Relaxed crystal structures

CsBe4(BO3)3 (Pnma), relaxed in r2SCAN:
{"group": "Pnma", "cell": {"a": 8.389, "b": 13.372, "c": 6.457}, "sites": [["Cs", "4c", 0.0841, 0.25, 0.1586], ["Be", "8d", 0.0629, 0.5586, 0.4121], ["Be", "8d", 0.2256, 0.1423, 0.6436], ["B", "4c", 0.4531, 0.25, 0.8144], ["B", "8d", 0.173, 0.5312, 0.8092], ["O", "4c", 0.3039, 0.25, 0.7272], ["O", "8d", 0.0288, 0.1619, 0.6419], ["O", "8d", 0.0526, 0.5335, 0.6607], ["O", "8d", 0.203, 0.6115, 0.927], ["O", "8d", 0.2402, 0.5577, 0.3221]]}

KCa4(BO3)3 (Ama2), relaxed in r2SCAN:
{"group": "Ama2", "cell": {"a": 10.604, "b": 11.48, "c": 6.507}, "sites": [["K", "4b", 0.25, 0.0812, 0.55], ["Ca", "4a", 0, 0, 0.0185], ["Ca", "4b", 0.25, 0.8468, 0.2908], ["Ca", "8c", 0.0288, 0.2866, 0.1597], ["B", "4a", 0, 0, 0.4459], ["B", "4b", 0.25, 0.1211, 0.9932], ["B", "4b", 0.25, 0.8267, 0.8678], ["O", "4a", 0, 0, 0.6559], ["O", "8c", 0.0263, 0.8983, 0.3404], ["O", "8c", 0.1376, 0.1657, 0.9131], ["O", "4b", 0.25, 0.0341, 0.1352], ["O", "8c", 0.1379, 0.8086, 0.9733], ["O", "4b", 0.25, 0.8523, 0.6627]]}

NaCa4(BO3)3 (Ama2), relaxed in r2SCAN:
{"group": "Ama2", "cell": {"a": 10.654, "b": 11.205, "c": 6.47}, "sites": [["Na", "4b", 0.25, 0.0725, 0.555], ["Ca", "4a", 0, 0, -0.019], ["Ca", "4b", 0.25, 0.8498, 0.2541], ["Ca", "8c", 0.0282, 0.2861, 0.1211], ["B", "4a", 0, 0, 0.405], ["B", "4b", 0.25, 0.1217, 0.9679], ["B", "4b", 0.25, 0.8286, 0.8283], ["O", "4a", 0, 0, 0.6164], ["O", "8c", 0.0284, 0.8964, 0.2998], ["O", "8c", 0.1389, 0.161, 0.8745], ["O", "4b", 0.25, 0.0457, 0.1316], ["O", "8c", 0.1386, 0.8107, 0.9342], ["O", "4b", 0.25, 0.8602, 0.6235]]}

LiCa4(BO3)3 (Cc), relaxed in r2SCAN:
{"group": "Cc", "cell": {"a": 6.545, "b": 11.259, "c": 10.601, "beta": 89.11}, "sites": [["Li", "4a", 0.61, 0.0259, 0.195], ["Ca", "4a", 0.9429, -0.0023, 0.9932], ["Ca", "4a", 0.2087, 0.8512, 0.256], ["Ca", "4a", 0.0767, 0.2849, 0.0297], ["Ca", "4a", 0.0754, 0.2875, 0.4799], ["B", "4a", 0.3608, -0.0009, 0.0086], ["B", "4a", 0.9137, 0.1216, 0.2604], ["B", "4a", 0.7875, 0.8297, 0.2558], ["O", "4a", 0.5706, 0.0026, 0.0209], ["O", "4a", 0.2585, 0.8948, 0.0337], ["O", "4a", 0.2575, 0.8991, 0.477], ["O", "4a", 0.8265, 0.1562, 0.1465], ["O", "4a", 0.828, 0.1698, 0.3702], ["O", "4a", 0.0586, 0.0368, 0.2665], ["O", "4a", 0.8892, 0.8131, 0.1426], ["O", "4a", 0.8871, 0.8143, 0.3685], ["O", "4a", 0.5842, 0.8648, 0.2561]]}

KMg4(BO3)3 (P2/c), relaxed in r2SCAN:
{"group": "P2/c", "cell": {"a": 6.795, "b": 4.851, "c": 15.11, "beta": 67.22}, "sites": [["K", "2f", 0.5, 0.0259, 0.25], ["Mg", "4g", 0.974, 0.5785, 0.144], ["Mg", "4g", 0.2992, 0.1088, 0.0512], ["B", "2e", 0, 0.091, 0.25], ["B", "4g", 0.3088, 0.6039, 0.9405], ["O", "2e", 0, 0.3721, 0.25], ["O", "4g", 0.0667, 0.9506, 0.1639], ["O", "4g", 0.2072, 0.4644, 0.0271], ["O", "4g", 0.4166, 0.8477, 0.9436], ["O", "4g", 0.2987, 0.5106, 0.8583]]}

NaCa4(BO3)3 (Pm), relaxed in r2SCAN:
{"group": "Pm", "cell": {"a": 6.484, "b": 10.64, "c": 11.224, "beta": 90}, "sites": [["Na", "1a", 0.8512, 0, 0.2938], ["Na", "1a", 0.2785, 0, 0.8181], ["Na", "1b", 0.5981, 0.5, 0.2536], ["Na", "1b", 0.0979, 0.5, 0.7137], ["Ca", "1a", 0.6347, 0, 0.0447], ["Ca", "1a", 0.1322, 0, 0.54], ["Ca", "1b", 0.0877, 0.5, 0.1932], ["Ca", "1b", 0.5801, 0.5, 0.6915], ["Ca", "2c", -0.0031, 0.2573, 0.9814], ["Ca", "2c", 0.4939, 0.2421, 0.4798], ["Ca", "2c", 0.3555, 0.2238, 0.194], ["Ca", "2c", 0.8537, 0.2203, 0.6937], ["Ca", "2c", 0.4972, 0.2773, 0.9072], ["Ca", "2c", -0.0046, 0.2789, 0.4081], ["B", "1a", 0.6905, 0, 0.5242], ["B", "1a", 0.1799, 0, 0.044], ["B", "1a", 0.318, 0, 0.3181], ["B", "1a", 0.8084, 0, 0.8191], ["B", "1b", 0.3105, 0.5, 0.42], ["B", "1b", 0.8291, 0.5, 0.9058], ["B", "1b", 0.8301, 0.5, 0.492], ["B", "1b", 0.3291, 0.5, 0.9895], ["B", "2c", 0.7821, 0.2549, 0.1924], ["B", "2c", 0.2846, 0.245, 0.6932], ["O", "1a", -0.0131, 0, 0.0913], ["O", "1a", 0.4902, 0, 0.5593], ["O", "1a", 0.4735, 0, 0.2354], ["O", "1a", 0.9506, 0, 0.7284], ["O", "1b", 0.8776, 0.5, 0.0235], ["O", "1b", 0.3319, 0.5, 0.5405], ["O", "1b", 0.8907, 0.5, 0.375], ["O", "1b", 0.3806, 0.5, 0.8707], ["O", "2c", 0.7975, 0.1115, 0.5023], ["O", "2c", 0.2838, 0.1111, 0.014], ["O", "2c", 0.2329, 0.1115, 0.3595], ["O", "2c", 0.735, 0.1118, 0.8654], ["O", "2c", 0.3055, 0.389, 0.3529], ["O", "2c", 0.8079, 0.3885, 0.8413], ["O", "2c", 0.8008, 0.3884, 0.553], ["O", "2c", 0.3057, 0.3884, 0.0516], ["O", "2c", 0.6742, 0.2599, 0.297], ["O", "2c", 0.1815, 0.2402, 0.7997], ["O", "2c", 0.682, 0.2239, 0.088], ["O", "2c", 0.1797, 0.219, 0.5892], ["O", "2c", -0.0095, 0.2818, 0.1926], ["O", "2c", 0.4914, 0.2748, 0.6911]]}

NaCa4(BO3)3 (C2), relaxed in r2SCAN:
{"group": "C2", "cell": {"a": 10.462, "b": 6.903, "c": 5.477, "beta": 87.11}, "sites": [["Na", "2b", 0, 0.62, 0.5], ["Ca", "4c", 0.2219, 1.0024, 0.5593], ["Ca", "2a", 0, 0.8574, 0], ["Ca", "2a", 0, 0.3433, 0], ["B", "4c", 0.2813, 0.1332, 0.0481], ["B", "2b", 0, 0.1993, 0.5], ["O", "4c", 0.1545, 0.0907, 0.0341], ["O", "4c", 0.3319, 0.2063, 0.2573], ["O", "4c", 0.3678, 0.0999, 0.8498], ["O", "2b", 0, 0.9973, 0.5], ["O", "4c", 0.0997, 0.3006, 0.5959]]}

KCa4(BO3)3 (Amm2), relaxed in r2SCAN:
{"group": "Amm2", "cell": {"a": 5.347, "b": 10.929, "c": 6.898}, "sites": [["K", "2a", 0, 0, 0], ["Ca", "2a", 0, 0, 0.4727], ["Ca", "2b", 0.5, 0, 0.7539], ["Ca", "4e", 0.5, 0.2151, 0.3759], ["B", "2b", 0.5, 0, 0.1658], ["B", "4d", 0, 0.2137, 0.7102], ["O", "2b", 0.5, 0, 0.3687], ["O", "4d", 0, 0.1705, 0.2803], ["O", "4e", 0.5, 0.1076, 0.0641], ["O", "8f", 0.2219, 0.1495, 0.6786]]}

NaCa4Al3O9 (R-3), relaxed in r2SCAN:
{"group": "R-3", "cell": {"a": 10.9, "c": 13.335}, "sites": [["Na", "3a", 0, 0, 0], ["Na", "3b", 0, 0, 0.5], ["Ca", "6c", 0, 0, 0.2723], ["Ca", "9e", 0.5, 0, 0], ["Ca", "9d", 0.5, 0, 0.5], ["Al", "18f", 0.1421, 0.3101, 0.0668], ["O", "18f", 0.2639, 0.0329, 0.0217], ["O", "18f", 0.1309, 0.22, 0.1788], ["O", "18f", 0.2027, 0.4863, 0.0442]]}

NaCa4(BO3)3 (P1), relaxed in r2SCAN:
{"group": "P1", "cell": {"a": 6.274, "b": 6.231, "c": 5.503, "alpha": 89.26, "beta": 86.42, "gamma": 67.11}, "sites": [["Na", "1a", 0.38, 0.62, 0.5], ["Ca", "1a", 0.2149, 0.2266, 0.5661], ["Ca", "1a", 0.143, 0.8638, 0.0301], ["Ca", "1a", 0.6539, 0.3434, -0.0149], ["Ca", "1a", 0.7746, 0.7816, 0.4539], ["B", "1a", 0.1439, 0.4201, 0.0439], ["B", "1a", 0.7983, 0.2055, 0.474], ["B", "1a", 0.5878, 0.853, 0.9448], ["O", "1a", 0.0502, 0.2595, 0.0081], ["O", "1a", 0.1251, 0.5334, 0.2627], ["O", "1a", 0.2704, 0.4746, 0.8521], ["O", "1a", 0.0037, 0.0075, 0.4485], ["O", "1a", 0.793, 0.4044, 0.5853], ["O", "1a", 0.7668, 0.9273, 0.9287], ["O", "1a", 0.45, 0.8801, 0.7494], ["O", "1a", 0.5396, 0.7404, 0.1489], ["O", "1a", 0.5973, 0.2005, 0.3903]]}

KCa4(BO3)3 (Ama2), relaxed in PBEsol:
{"group": "Ama2", "cell": {"a": 10.567, "b": 11.425, "c": 6.479}, "sites": [["K", "4b", 0.25, 0.0809, 0.55], ["Ca", "4a", 0, 0, 0.0179], ["Ca", "4b", 0.25, 0.8464, 0.2891], ["Ca", "8c", 0.0291, 0.2866, 0.1583], ["B", "4a", 0, 0, 0.4445], ["B", "4b", 0.25, 0.1209, 0.9928], ["B", "4b", 0.25, 0.8266, 0.8665], ["O", "4a", 0, 0, 0.6561], ["O", "8c", 0.0265, 0.8975, 0.3383], ["O", "8c", 0.1369, 0.1656, 0.9116], ["O", "4b", 0.25, 0.0333, 0.136], ["O", "8c", 0.1372, 0.8083, 0.9727], ["O", "4b", 0.25, 0.8523, 0.6597]]}
